Relaxed structures from a DFT study of Y on B's site in Al7BN8 (Cm)

They can include metastable forms and reference structures, such as a clean host or a free molecule. Learned potentials proposed many of the starting structures, and made any amorphous part.

A periodic cell (Al105B14N120Y, charge -1, atomic moments summing to 0.4 μB), relaxed in r2SCAN:
240
Lattice="9.7746 -9.1373 5.2844 -9.7746 -9.1373 -5.2844 4.8652 -9.1373 -10.5552" pbc="T T T"
N -1.69 -20.146 -13.334
N -1.697 -16.419 -13.32
Al -4.943 -16.688 -13.15
Al 0.044 -22.871 -13.121
Al 0.037 -13.662 -13.13
N 0.846 -21.361 -12.262
Y -2.285 -18.289 -12.299
N 0.479 -18.269 -12.264
N -4.249 -15.216 -12.275
N 0.833 -15.174 -12.267
Al -2.405 -15.075 -12.283
N 2.992 -21.325 -10.666
N 2.974 -15.208 -10.671
N -1.93 -12.17 -10.671
Al -4.915 -15.228 -10.553
Al -0.037 -12.172 -10.553
N 3.109 -24.362 -10.521
Al 0.113 -21.317 -10.52
N 3.074 -18.261 -10.528
N -1.782 -15.236 -10.536
Al 0.106 -15.219 -10.525
Al 4.865 -15.211 -10.538
N 3.106 -12.177 -10.535
Al 4.863 -9.134 -10.53
Al 0.062 -18.268 -10.404
N -1.775 -18.263 -10.167
Al 2.442 -10.688 -9.66
N 5.482 -25.902 -9.616
Al 2.478 -22.868 -9.636
N 5.49 -22.816 -9.628
N 0.652 -19.811 -9.592
Al 2.514 -19.779 -9.623
N 5.465 -19.806 -9.63
Al 2.505 -16.751 -9.617
N -4.302 -16.719 -9.621
N 0.642 -16.722 -9.592
N 5.458 -16.715 -9.617
N -4.287 -13.729 -9.641
Al -2.407 -13.723 -9.637
N 0.582 -13.668 -9.635
Al 2.465 -13.667 -9.643
N 5.488 -13.715 -9.619
N 0.572 -10.675 -9.645
N 5.486 -10.643 -9.619
Al -2.418 -16.668 -9.505
Al 4.934 -22.834 -7.855
Al -4.823 -13.696 -7.861
Al 0.049 -13.711 -7.851
Al -4.818 -10.663 -7.861
Al 4.827 -10.717 -7.863
Al 0.06 -10.635 -7.856
N 3.022 -22.949 -7.797
N 7.896 -22.595 -7.791
N 7.899 -19.893 -7.801
Al 0.066 -19.818 -7.824
Al 4.943 -19.774 -7.846
Al 9.814 -19.791 -7.848
N 3.034 -19.663 -7.781
N 3.026 -16.87 -7.774
Al 4.935 -16.756 -7.833
Al 0.059 -16.718 -7.822
Al 9.821 -16.741 -7.845
N 7.904 -16.64 -7.783
N 7.901 -13.94 -7.773
N -1.862 -13.823 -7.797
Al 4.924 -13.696 -7.841
N 3.012 -13.595 -7.822
N -6.735 -10.784 -7.802
N 2.948 -10.813 -7.833
N -1.858 -10.523 -7.801
N 2.951 -7.439 -7.799
N -1.864 -16.567 -7.702
N 0.655 -21.324 -6.965
Al 2.492 -21.312 -6.968
N 5.682 -21.303 -7.01
B 7.327 -21.283 -7.019
N 10.41 -21.298 -6.981
N 0.803 -18.267 -7.003
B 2.444 -18.262 -6.981
N 5.524 -18.268 -6.98
Al 7.361 -18.268 -6.972
N 10.573 -18.268 -6.999
B 7.332 -15.251 -7.001
N -4.083 -15.222 -6.997
B -2.438 -15.231 -6.954
N 0.646 -15.21 -6.969
Al 2.486 -15.212 -6.959
N 5.683 -15.231 -7.004
N 10.42 -15.237 -6.977
Al 7.36 -12.326 -6.981
B -7.31 -12.209 -7.02
N -4.227 -12.182 -7.01
Al -2.386 -12.175 -6.982
N 0.774 -12.18 -7.025
B 2.406 -12.171 -7.024
N 5.517 -12.18 -6.971
N -4.069 -9.127 -7.023
B -2.431 -9.128 -7.003
N 0.661 -9.13 -6.995
Al 2.517 -9.142 -6.962
N 5.274 -9.129 -7.008
N -6.784 -12.228 -5.488
N 2.932 -12.167 -5.499
N 2.966 -18.265 -5.392
N 12.732 -18.266 -5.378
N -1.915 -15.209 -5.359
N 7.855 -15.228 -5.379
N -1.877 -9.13 -5.416
N 2.958 -6.096 -5.395
Al 4.865 -18.264 -5.265
Al -0.008 -15.211 -5.25
Al 9.746 -15.224 -5.263
Al -4.88 -12.181 -5.294
N -1.75 -12.189 -5.257
Al 0.128 -12.184 -5.253
Al -4.742 -9.132 -5.265
Al 0.02 -9.135 -5.274
Al 0.108 -6.073 -5.251
N 3.128 -21.315 -5.244
Al 5.004 -21.312 -5.25
Al 0.116 -18.265 -5.241
N 7.995 -18.266 -5.247
Al 9.865 -18.264 -5.249
N 3.123 -15.203 -5.235
Al 4.999 -15.22 -5.245
Al 4.824 -12.168 -5.23
N 8.002 -12.158 -5.244
N -6.64 -9.14 -5.222
N 3.024 -9.147 -5.186
Al 4.874 -9.128 -5.195
Al -7.27 -10.729 -4.467
Al -7.272 -7.55 -4.459
Al 2.489 -19.82 -4.357
N 5.486 -19.764 -4.354
Al 7.366 -19.756 -4.356
N 5.487 -16.771 -4.352
Al 7.365 -16.775 -4.352
Al 2.488 -16.702 -4.351
Al 12.22 -16.71 -4.36
N 5.497 -13.678 -4.359
N -4.206 -10.68 -4.411
Al -2.342 -10.678 -4.388
N -4.216 -7.579 -4.415
Al -2.354 -7.583 -4.396
Al 2.486 -4.538 -4.369
N 0.607 -19.813 -4.344
Al -2.398 -16.774 -4.349
N 0.603 -16.721 -4.343
N 10.351 -16.722 -4.349
N -4.288 -13.67 -4.344
Al -2.396 -13.659 -4.345
N 0.616 -13.718 -4.347
Al 2.511 -13.674 -4.337
Al 7.367 -13.672 -4.344
N 10.372 -13.729 -4.342
Al 2.478 -10.684 -4.296
N 5.485 -10.655 -4.346
N 0.58 -10.639 -4.337
N 0.565 -7.618 -4.336
Al 2.443 -7.634 -4.329
N 0.608 -4.538 -4.346
Al 7.357 -10.726 -4.216
Al 0.07 -16.764 -2.563
Al 9.834 -16.758 -2.563
Al 4.947 -16.725 -2.576
Al 0.089 -13.687 -2.572
Al 4.899 -13.662 -2.59
Al 9.83 -13.685 -2.563
Al -4.71 -10.763 -2.644
Al 0.059 -10.652 -2.557
Al 4.877 -10.681 -2.572
Al 0.031 -7.589 -2.557
Al 4.923 -7.623 -2.553
Al -4.715 -7.504 -2.647
Al 0.065 -4.572 -2.574
N -1.849 -16.879 -2.507
N 7.916 -16.872 -2.51
N 3.036 -16.659 -2.518
N 2.99 -13.93 -2.484
N -1.836 -13.575 -2.506
N 7.927 -13.577 -2.507
N -1.879 -10.762 -2.509
N 3.015 -7.689 -2.502
N -1.895 -7.489 -2.514
N -1.849 -4.685 -2.514
N 3.032 -4.444 -2.535
N 7.925 -10.83 -2.418
N 2.977 -10.383 -2.436
Al 2.535 -12.164 -1.788
N 0.66 -18.277 -1.692
Al 2.505 -18.28 -1.694
Al -2.378 -15.226 -1.696
N 0.794 -15.235 -1.725
B 2.455 -15.209 -1.722
N 5.532 -15.197 -1.735
Al 7.369 -15.212 -1.705
N 10.565 -15.215 -1.72
B 12.184 -15.229 -1.717
B -2.417 -12.214 -1.692
N 0.67 -12.168 -1.718
N 5.724 -12.174 -1.7
B 7.338 -12.167 -1.668
Al -2.454 -9.129 -1.695
N 0.777 -9.102 -1.713
B 2.428 -9.098 -1.695
N 5.524 -9.146 -1.713
Al 7.365 -9.139 -1.673
N 0.642 -6.078 -1.702
Al 2.485 -6.07 -1.693
B -2.431 -6.048 -1.696
Al -2.39 -3.034 -1.704
N 0.812 -3.046 -1.734
N 2.981 -15.194 -0.179
N 7.864 -12.185 -0.064
N 2.966 -9.102 -0.085
Al 0.118 -15.22 0.024
Al 4.883 -15.214 -0.019
N 8.014 -15.207 0.024
Al 0.024 -12.179 -0.002
N 3.13 -12.159 -0.008
Al 5.004 -12.17 0.031
Al 9.759 -12.178 0.03
Al 0.1 -9.121 0.03
Al 4.866 -9.13 0.008
N 8.012 -9.13 0.05
N 3.124 -6.09 0.034
Al 5.002 -6.087 0.038
Al 0.115 -3.046 0.022
N 5.479 -13.727 0.937
Al 7.366 -13.736 0.932
Al 2.507 -13.649 0.888
Al 2.488 -10.674 0.897
N 5.492 -10.623 0.936
Al 7.373 -10.62 0.936
Al 2.481 -7.574 0.935
N 5.495 -7.634 0.934
Al 2.503 -4.602 0.923
Al 9.845 -10.643 2.718
N 7.926 -10.524 2.777
B 7.341 -9.127 3.573

A periodic cell (Al42B5N48Y), relaxed in HSE06:
96
Lattice="9.7657 0 0.0055 4.8829 -9.1373 0.0027 -0.0177 0 -10.5579" pbc="T T T"
Al 0.013 -0.001 -10.553
Al 5.008 -6.08 -10.543
N 12.907 -6.093 -10.541
Al 9.891 -3.06 -10.54
N 8.024 -3.046 -10.543
N 3.114 -0.001 -10.499
Al 5.005 -0.001 -10.546
N 10.415 -7.588 -9.701
Al 12.265 -7.591 -9.688
Al 7.376 -7.539 -9.744
Al 2.494 -1.601 -9.746
N 5.532 -1.552 -9.705
Al 7.382 -1.548 -9.691
N 5.487 -7.628 -9.626
Al 2.488 -4.626 -9.64
N 10.37 -4.599 -9.619
N 5.487 -4.541 -9.622
Al 7.372 -4.513 -9.637
N 10.371 -1.511 -9.624
N 8.093 -7.274 -8.061
N 3.21 -1.865 -8.063
Al 4.825 -7.576 -7.871
Al 9.937 -7.513 -7.924
Al 4.936 -4.596 -7.851
Al 5.055 -1.626 -7.927
Al 9.707 -1.563 -7.869
N 12.691 -7.489 -7.809
N 3.028 -4.807 -7.789
Al 9.82 -4.544 -7.847
N 7.912 -4.332 -7.785
N 7.807 -1.649 -7.812
N 5.539 -6.112 -7.001
B 12.207 -6.096 -7.003
Al 7.382 -5.952 -7.007
N 10.606 -6.049 -6.985
Al 2.499 -3.187 -7.011
N 5.724 -3.091 -6.988
B 7.325 -3.043 -7.005
N 10.422 -3.026 -6.999
N 0.423 -0.001 -7.016
Y 2.637 0.001 -7.041
N 5.371 -0.001 -6.992
Al 7.321 -0.001 -6.969
N 12.76 -6.1 -5.399
N 7.878 -3.039 -5.401
Al 4.888 -6.102 -5.277
N 7.997 -6.108 -5.262
Al 5.002 -3.054 -5.252
N 3.115 -3.031 -5.265
Al 9.771 -3.037 -5.275
Al 9.885 -6.085 -5.249
Al -0.001 -0.001 -5.219
N 7.897 -0.001 -5.216
Al 4.96 -0.001 -5.134
N 3.115 -0.001 -4.906
N 5.501 -4.603 -4.365
Al 7.383 -4.589 -4.375
Al 2.5 -4.55 -4.379
N 10.383 -4.536 -4.363
N 5.48 -7.602 -4.344
N 10.408 -7.587 -4.316
Al 12.262 -7.616 -4.329
N 5.525 -1.552 -4.319
Al 7.38 -1.523 -4.331
N 10.363 -1.537 -4.341
Al 7.372 -7.542 -4.233
Al 2.489 -1.597 -4.236
Al 4.96 -7.625 -2.558
Al 9.847 -7.583 -2.552
Al 4.965 -4.566 -2.589
Al 9.848 -4.573 -2.586
Al 4.964 -1.556 -2.555
Al 9.843 -1.514 -2.555
N 12.814 -7.75 -2.495
N 7.931 -4.681 -2.544
N 3.049 -4.458 -2.547
N 7.933 -1.389 -2.498
N 7.929 -7.429 -2.435
N 3.046 -1.71 -2.438
N 5.715 -6.084 -1.737
B 7.362 -6.059 -1.712
N 10.445 -6.07 -1.71
Al 12.281 -6.087 -1.703
B 2.479 -3.08 -1.715
N 5.562 -3.068 -1.713
Al 7.398 -3.052 -1.706
N 10.598 -3.054 -1.734
N 0.687 -0.001 -1.712
Al 2.524 -0.001 -1.694
N 5.712 0 -1.745
B 7.356 -0.001 -1.721
N 7.868 -6.02 -0.185
N 2.985 -3.12 -0.187
N 7.901 -0.001 -0.139
Al 9.768 -6.077 -0.006
Al 4.886 -3.062 -0.009

A periodic cell (Al42B5N48Y, charge -1, net moment 1 μB), relaxed in HSE06:
96
Lattice="9.7657 0 0.0055 4.8829 -9.1373 0.0027 -0.0177 0 -10.5579" pbc="T T T"
Al -0.002 -0.003 -10.554
Al 9.868 -9.129 -10.541
Al 4.988 -6.088 -10.541
N 12.887 -6.086 -10.532
Al 9.879 -3.058 -10.549
N 3.095 -0.006 -10.486
N 10.396 -7.581 -9.689
Al 12.247 -7.58 -9.671
Al 7.361 -7.549 -9.721
Al 7.363 -4.511 -9.674
Al 2.485 -1.606 -9.741
N 5.52 -1.547 -9.715
Al 7.373 -1.546 -9.727
N 5.472 -7.632 -9.618
Al 2.481 -4.617 -9.637
N 10.364 -4.592 -9.619
N 5.477 -4.543 -9.633
N 10.362 -1.514 -9.622
N 3.198 -1.865 -8.057
N 8.074 -7.294 -8.032
Al 4.812 -7.576 -7.865
Al 9.92 -7.518 -7.911
Al 4.928 -4.596 -7.86
Al 5.046 -1.627 -7.936
N 7.795 -1.642 -7.852
Al 9.691 -1.57 -7.87
N 12.679 -7.485 -7.794
N 3.018 -4.806 -7.786
Al 9.807 -4.539 -7.848
N 7.9 -4.344 -7.83
N 5.531 -6.11 -7.002
B 12.2 -6.099 -6.996
N 10.594 -6.049 -6.982
Al 7.376 -5.943 -6.999
Al 2.487 -3.188 -7
N 5.706 -3.094 -7.011
B 7.319 -3.048 -7.042
N 10.411 -3.026 -6.987
N 0.404 -0.003 -7.016
Y 2.618 -0.013 -7.016
N 5.367 -0.008 -6.991
Al 7.317 -0.016 -6.962
N 7.853 -3.038 -5.524
N 12.759 -6.101 -5.394
Al 4.891 -6.096 -5.272
Al 5.013 -3.053 -5.257
N 3.117 -3.029 -5.261
N 7.988 -6.084 -5.249
Al 9.874 -6.082 -5.244
Al 9.733 -3.035 -5.248
N 7.884 -0.023 -5.202
Al 9.749 0 -5.209
Al 4.969 -0.006 -5.128
N 8.005 -9.132 -4.892
N 5.506 -4.599 -4.367
Al 2.498 -4.548 -4.37
N 10.387 -4.543 -4.365
N 10.37 -1.522 -4.351
N 5.474 -7.602 -4.342
N 10.401 -7.585 -4.313
Al 12.256 -7.624 -4.322
Al 7.408 -4.526 -4.338
N 5.533 -1.555 -4.318
Al 7.408 -1.587 -4.292
Al 7.369 -7.53 -4.224
Al 2.489 -1.593 -4.227
Al 4.943 -7.636 -2.553
Al 4.98 -4.57 -2.587
Al 9.793 -4.541 -2.597
Al 4.979 -1.548 -2.553
Al 9.787 -1.543 -2.57
N 12.801 -7.707 -2.49
Al 9.829 -7.57 -2.546
N 7.889 -4.811 -2.486
N 3.057 -4.447 -2.542
N 7.915 -7.468 -2.423
N 3.053 -1.711 -2.433
N 7.892 -1.256 -2.437
Al 7.434 -3.048 -1.81
N 10.568 -9.111 -1.73
B 12.228 -9.095 -1.704
N 5.69 -6.108 -1.725
B 7.353 -6.097 -1.698
Al 12.264 -6.061 -1.702
N 10.427 -6.048 -1.713
B 2.483 -3.077 -1.714
N 5.578 -3.067 -1.724
N 10.614 -3.053 -1.726
N 0.668 -0.02 -1.715
Al 2.507 -0.02 -1.688
N 7.856 -6.048 -0.161
N 2.992 -3.118 -0.183
N 12.77 -9.107 -0.111
Al 9.756 -6.072 -0.008
Al 4.894 -3.062 -0.026
N 8.032 -3.045 -0.035

A periodic cell (Al42B5N48Y, charge -2), relaxed in HSE06:
96
Lattice="9.7657 0 0.0055 4.8829 -9.1373 0.0027 -0.0177 0 -10.5579" pbc="T T T"
Al 9.857 -9.121 -10.54
Al 4.979 -6.096 -10.541
N 12.877 -6.082 -10.525
N 3.085 -0.011 -10.476
Al 7.373 -1.546 -9.764
Al 7.356 -7.56 -9.698
N 10.387 -7.576 -9.678
Al 12.239 -7.571 -9.655
Al 7.364 -4.511 -9.71
Al 2.484 -1.611 -9.737
N 5.516 -1.544 -9.725
N 5.467 -7.636 -9.611
Al 2.481 -4.609 -9.635
N 10.366 -4.587 -9.62
N 5.476 -4.548 -9.645
N 10.362 -1.518 -9.623
N 3.195 -1.867 -8.054
N 8.066 -7.308 -8.006
Al 4.81 -7.577 -7.859
Al 9.914 -7.522 -7.899
Al 4.929 -4.598 -7.869
N 7.899 -4.355 -7.872
Al 5.044 -1.626 -7.946
N 7.792 -1.636 -7.893
Al 9.685 -1.576 -7.872
N 12.677 -7.484 -7.781
N 3.019 -4.807 -7.784
Al 9.805 -4.535 -7.849
B 7.322 -3.049 -7.083
N 5.534 -6.108 -7.003
B 12.202 -6.101 -6.988
N 10.592 -6.049 -6.98
Al 7.381 -5.929 -6.987
Al 2.485 -3.191 -6.991
N 5.698 -3.096 -7.035
N 10.409 -3.027 -6.98
N 0.395 -0.006 -7.015
Y 2.611 -0.026 -6.995
N 5.374 -0.014 -6.99
Al 7.325 -0.033 -6.955
N 7.84 -3.033 -5.623
N 12.767 -6.104 -5.393
Al 4.903 -6.089 -5.267
Al 5.033 -3.052 -5.262
N 3.129 -3.026 -5.261
N 7.989 -6.056 -5.235
Al 9.872 -6.076 -5.237
Al 9.7 -3.033 -5.224
N 7.881 -0.045 -5.189
Al 9.742 -0.004 -5.203
Al 4.985 -0.01 -5.121
N 8.019 -9.123 -4.883
N 5.517 -4.595 -4.368
Al 2.507 -4.546 -4.365
N 10.403 -4.546 -4.367
N 10.39 -1.514 -4.36
N 5.477 -7.602 -4.343
N 10.403 -7.582 -4.312
Al 12.258 -7.633 -4.318
Al 7.442 -4.447 -4.291
Al 7.441 -1.661 -4.25
N 5.545 -1.558 -4.318
Al 7.376 -7.514 -4.217
Al 2.5 -1.59 -4.219
Al 4.936 -7.649 -2.551
Al 5.004 -4.575 -2.586
Al 9.746 -4.511 -2.61
Al 9.738 -1.574 -2.589
Al 5.003 -1.542 -2.551
N 12.796 -7.67 -2.488
Al 9.821 -7.557 -2.544
N 3.073 -4.441 -2.539
N 7.91 -7.504 -2.413
N 7.861 -4.904 -2.441
N 3.07 -1.713 -2.428
N 7.866 -1.165 -2.397
Al 7.472 -3.049 -1.914
N 10.555 -9.086 -1.72
B 12.223 -9.055 -1.692
N 5.677 -6.132 -1.715
B 7.35 -6.137 -1.683
N 10.418 -6.029 -1.716
Al 12.255 -6.039 -1.701
B 2.491 -3.077 -1.715
N 5.596 -3.067 -1.732
N 10.636 -3.052 -1.725
N 0.658 -0.04 -1.719
Al 2.497 -0.041 -1.685
N 3.004 -3.117 -0.179
N 12.766 -9.081 -0.092
N 7.854 -6.075 -0.139
N 8.034 -3.045 -0.077
Al 9.752 -6.068 -0.01
Al 4.906 -3.063 -0.042
Al 9.894 -3.057 -0.005
Al 0.01 -0.007 0

A periodic cell (Al42B5N48Y, charge +1, net moment 1 μB), relaxed in HSE06:
96
Lattice="9.7657 0 0.0055 4.8829 -9.1373 0.0027 -0.0177 0 -10.5579" pbc="T T T"
Al 5.019 -6.074 -10.548
N 12.918 -6.099 -10.542
Al 9.901 -3.064 -10.543
N 8.035 -3.04 -10.544
N 3.119 -0.001 -10.494
Al 5.008 -0.001 -10.55
Al 7.39 -7.535 -9.752
Al 2.506 -1.604 -9.753
N 10.414 -7.588 -9.696
Al 12.26 -7.596 -9.709
N 5.529 -1.551 -9.7
Al 7.374 -1.545 -9.711
N 5.499 -7.631 -9.625
Al 2.496 -4.632 -9.644
N 10.378 -4.599 -9.617
N 5.495 -4.54 -9.62
Al 7.379 -4.508 -9.641
N 10.381 -1.507 -9.619
N 3.199 -1.849 -8.052
N 8.08 -7.292 -8.05
Al 4.805 -7.506 -7.912
Al 9.925 -7.514 -7.925
Al 4.947 -4.588 -7.851
Al 5.045 -1.627 -7.928
Al 9.678 -1.63 -7.908
N 12.684 -7.504 -7.807
N 3.037 -4.81 -7.786
Al 9.83 -4.551 -7.849
N 7.921 -4.331 -7.783
N 7.794 -1.638 -7.812
N 5.547 -6.111 -6.996
N 10.616 -6.055 -6.984
B 12.211 -6.076 -6.983
Al 7.391 -5.949 -7.003
Al 2.508 -3.189 -7.006
N 5.73 -3.086 -6.988
B 7.326 -3.06 -6.991
N 10.429 -3.026 -6.994
N 0.276 0.001 -7.011
Y 2.597 -0.002 -7.049
N 5.349 -0.002 -6.994
Al 7.284 -0.003 -6.976
N 12.765 -6.098 -5.398
N 7.882 -3.041 -5.402
Al 4.892 -6.094 -5.271
N 8.004 -6.107 -5.263
N 3.121 -3.033 -5.265
Al 9.773 -3.045 -5.269
Al 9.89 -6.087 -5.245
Al 5.007 -3.053 -5.248
N 7.906 -0.002 -5.238
Al 0.001 -0.001 -5.134
Al 4.939 -0.002 -5.138
N 3.089 -0.001 -4.934
N 5.51 -4.6 -4.366
Al 7.39 -4.592 -4.368
Al 2.508 -4.547 -4.37
N 10.392 -4.539 -4.363
N 5.489 -7.593 -4.338
N 10.409 -7.598 -4.322
Al 12.263 -7.608 -4.329
N 5.526 -1.542 -4.324
Al 7.379 -1.532 -4.332
N 10.371 -1.546 -4.336
Al 7.383 -7.535 -4.229
Al 2.5 -1.604 -4.232
Al 4.974 -4.564 -2.588
Al 9.857 -4.575 -2.585
Al 4.974 -1.555 -2.552
N 12.822 -7.751 -2.503
Al 4.968 -7.619 -2.547
Al 9.858 -7.585 -2.549
N 7.942 -4.684 -2.542
N 3.059 -4.456 -2.544
Al 9.85 -1.52 -2.544
N 7.94 -1.388 -2.506
N 7.94 -7.434 -2.435
N 3.056 -1.705 -2.438
N 5.724 -6.083 -1.736
B 7.373 -6.06 -1.712
N 10.455 -6.072 -1.712
Al 12.289 -6.085 -1.706
B 2.489 -3.079 -1.714
N 5.572 -3.067 -1.715
Al 7.407 -3.054 -1.709
N 10.607 -3.056 -1.732
N 0.693 -0.001 -1.711
Al 2.53 -0.001 -1.69
N 5.72 -0.001 -1.745
B 7.362 -0.001 -1.73
N 7.878 -6.017 -0.184
N 2.994 -3.123 -0.186
N 7.905 -0.002 -0.146
Al 9.778 -6.075 -0.011
Al 4.894 -3.065 -0.014
Al 0.033 -0.001 0.001

A periodic cell (Al42B5N48Y, charge +2), relaxed in HSE06:
96
Lattice="9.7657 0 0.0055 4.8829 -9.1373 0.0027 -0.0177 0 -10.5579" pbc="T T T"
Al 4.867 -9.115 -10.514
N 7.987 -9.098 -10.499
Al 5.017 -6.074 -10.53
N 12.921 -6.091 -10.52
Al 4.892 -3.076 -10.545
Al 9.863 -3.066 -10.52
N 8.009 -3.01 -10.529
Al 5.012 -0.001 -10.527
Al 2.398 -1.57 -10.106
Al 7.419 -7.431 -9.831
N 10.398 -7.573 -9.726
Al 12.23 -7.573 -9.691
Al 7.305 -1.547 -9.66
N 5.539 -7.627 -9.584
Al 2.491 -4.631 -9.61
N 10.376 -4.586 -9.614
N 5.514 -4.55 -9.608
Al 7.392 -4.49 -9.619
N 5.412 -1.559 -9.607
N 10.427 -1.494 -9.564
N 8.158 -7.153 -8.144
Al 4.714 -7.458 -7.896
Al 9.987 -7.49 -7.923
N 12.657 -7.358 -7.836
N 3.056 -4.685 -7.78
Al 4.966 -4.566 -7.833
Al 9.839 -4.524 -7.835
N 7.937 -4.298 -7.778
N 7.764 -1.674 -7.817
Al 9.615 -1.614 -7.848
Al 5.191 -1.523 -7.751
Y 7.097 -8.944 -7.536
N 3.401 -1.527 -7.1
N 4.978 -9.101 -7.045
Al 12.393 -9.075 -6.963
N 10.514 -9.032 -7.034
N 5.555 -6.114 -6.987
B 12.181 -6.064 -6.993
N 10.614 -6.001 -6.97
Al 7.399 -5.909 -7.033
B 7.326 -3.045 -6.998
N 10.448 -2.993 -6.978
N 5.752 -3.108 -6.947
Al 2.514 -3.164 -6.831
N 3.197 -0.595 -5.752
N 12.737 -6.162 -5.368
N 7.896 -3.03 -5.388
Al 4.864 -6.118 -5.272
N 7.998 -6.092 -5.29
Al 9.88 -6.109 -5.253
Al 9.777 -3.052 -5.25
Al 4.996 -0.078 -5.327
Al 4.981 -3.102 -5.225
N 7.895 -0.021 -5.158
Al 9.737 -0.033 -5.193
N 3.119 -3.239 -5.12
N 10.297 -7.676 -4.354
Al 7.386 -4.549 -4.388
Al 12.189 -7.67 -4.321
N 5.519 -7.646 -4.35
Al 12.222 -4.669 -4.29
N 5.519 -4.649 -4.341
N 10.351 -4.572 -4.335
Al 2.504 -1.714 -4.338
N 5.5 -1.566 -4.333
Al 7.355 -1.533 -4.319
N 10.394 -1.542 -4.335
Al 7.302 -7.317 -4.179
Al 9.864 -7.621 -2.558
Al 4.957 -4.561 -2.576
Al 9.829 -4.588 -2.569
Al 4.966 -1.554 -2.568
Al 9.849 -1.516 -2.553
N 12.795 -7.756 -2.489
Al 4.936 -7.642 -2.547
N 7.954 -7.484 -2.486
N 7.91 -4.678 -2.547
N 3.035 -4.469 -2.486
N 3.042 -1.661 -2.489
N 7.935 -1.388 -2.484
Al 7.391 -9.114 -1.746
N 5.717 -6.092 -1.736
N 10.443 -6.091 -1.726
Al 12.275 -6.105 -1.669
B 7.335 -5.962 -1.717
B 2.461 -3.137 -1.75
N 5.554 -3.061 -1.699
N 10.604 -3.058 -1.71
Al 7.388 -3.033 -1.698
N 0.675 -0.006 -1.672
N 5.718 -0.025 -1.724
B 7.35 -0.021 -1.715
N 7.886 -5.954 -0.25
N 3.015 -3.142 -0.174
N 7.881 -0.009 -0.095
Al 9.786 -6.059 -0.017

A periodic cell (Al42B5N48Y), relaxed in DD-RSH-CAM:
96
Lattice="9.7657 0 0.0055 4.8829 -9.1373 0.0027 -0.0177 0 -10.5579" pbc="T T T"
Al 0.013 -0.001 -10.553
Al 5.005 -6.081 -10.542
N 12.904 -6.093 -10.541
Al 9.888 -3.059 -10.54
N 8.021 -3.046 -10.543
N 3.113 -0.001 -10.498
Al 5.005 -0.001 -10.545
N 10.414 -7.587 -9.7
Al 12.262 -7.59 -9.688
Al 7.377 -7.538 -9.742
Al 2.495 -1.602 -9.745
N 5.531 -1.552 -9.704
Al 7.379 -1.549 -9.692
N 5.487 -7.627 -9.627
Al 2.486 -4.627 -9.643
N 10.369 -4.597 -9.621
N 5.486 -4.542 -9.624
Al 7.37 -4.512 -9.639
N 10.371 -1.512 -9.624
N 8.092 -7.275 -8.06
N 3.209 -1.863 -8.062
Al 4.824 -7.577 -7.87
Al 9.935 -7.513 -7.924
Al 4.937 -4.598 -7.852
Al 5.053 -1.627 -7.927
Al 9.707 -1.563 -7.869
N 12.692 -7.489 -7.81
N 3.028 -4.804 -7.791
Al 9.821 -4.542 -7.848
N 7.912 -4.336 -7.787
N 7.809 -1.649 -7.814
N 5.54 -6.112 -7.001
B 12.207 -6.094 -7.004
Al 7.383 -5.953 -7.008
N 10.605 -6.05 -6.986
Al 2.5 -3.186 -7.011
N 5.723 -3.091 -6.99
B 7.324 -3.045 -7.006
N 10.423 -3.026 -6.999
N 0.418 -0.002 -7.016
Y 2.633 0.001 -7.039
N 5.373 -0.001 -6.992
Al 7.322 -0.001 -6.969
N 12.762 -6.099 -5.397
N 7.88 -3.039 -5.399
Al 4.889 -6.102 -5.277
N 7.997 -6.108 -5.262
Al 5.003 -3.054 -5.252
N 3.115 -3.031 -5.265
Al 9.773 -3.037 -5.275
Al 9.886 -6.085 -5.249
Al -0.003 -0.001 -5.219
N 7.897 -0.001 -5.215
Al 4.96 -0.001 -5.133
N 3.118 -0.001 -4.905
N 5.502 -4.602 -4.365
Al 7.382 -4.591 -4.375
Al 2.5 -4.548 -4.379
N 10.384 -4.537 -4.363
N 5.481 -7.603 -4.344
N 10.408 -7.587 -4.316
Al 12.26 -7.617 -4.33
N 5.525 -1.552 -4.319
Al 7.378 -1.522 -4.333
N 10.364 -1.536 -4.342
Al 7.374 -7.544 -4.233
Al 2.492 -1.595 -4.236
Al 4.961 -7.626 -2.559
Al 9.849 -7.583 -2.552
Al 4.967 -4.566 -2.589
Al 9.849 -4.574 -2.586
Al 4.966 -1.557 -2.555
Al 9.844 -1.514 -2.556
N 12.815 -7.747 -2.497
N 7.932 -4.68 -2.544
N 3.05 -4.459 -2.548
N 7.934 -1.392 -2.5
N 7.929 -7.432 -2.436
N 3.046 -1.707 -2.439
N 5.714 -6.085 -1.735
B 7.362 -6.061 -1.709
N 10.446 -6.07 -1.711
Al 12.28 -6.087 -1.702
B 2.48 -3.078 -1.712
N 5.563 -3.069 -1.714
Al 7.397 -3.052 -1.705
N 10.597 -3.054 -1.732
N 0.686 -0.001 -1.712
Al 2.522 -0.001 -1.691
N 5.711 -0.001 -1.743
B 7.356 -0.001 -1.72
N 7.87 -6.022 -0.182
N 2.988 -3.118 -0.185
N 7.902 -0.001 -0.136
Al 9.77 -6.077 -0.007
Al 4.888 -3.063 -0.011
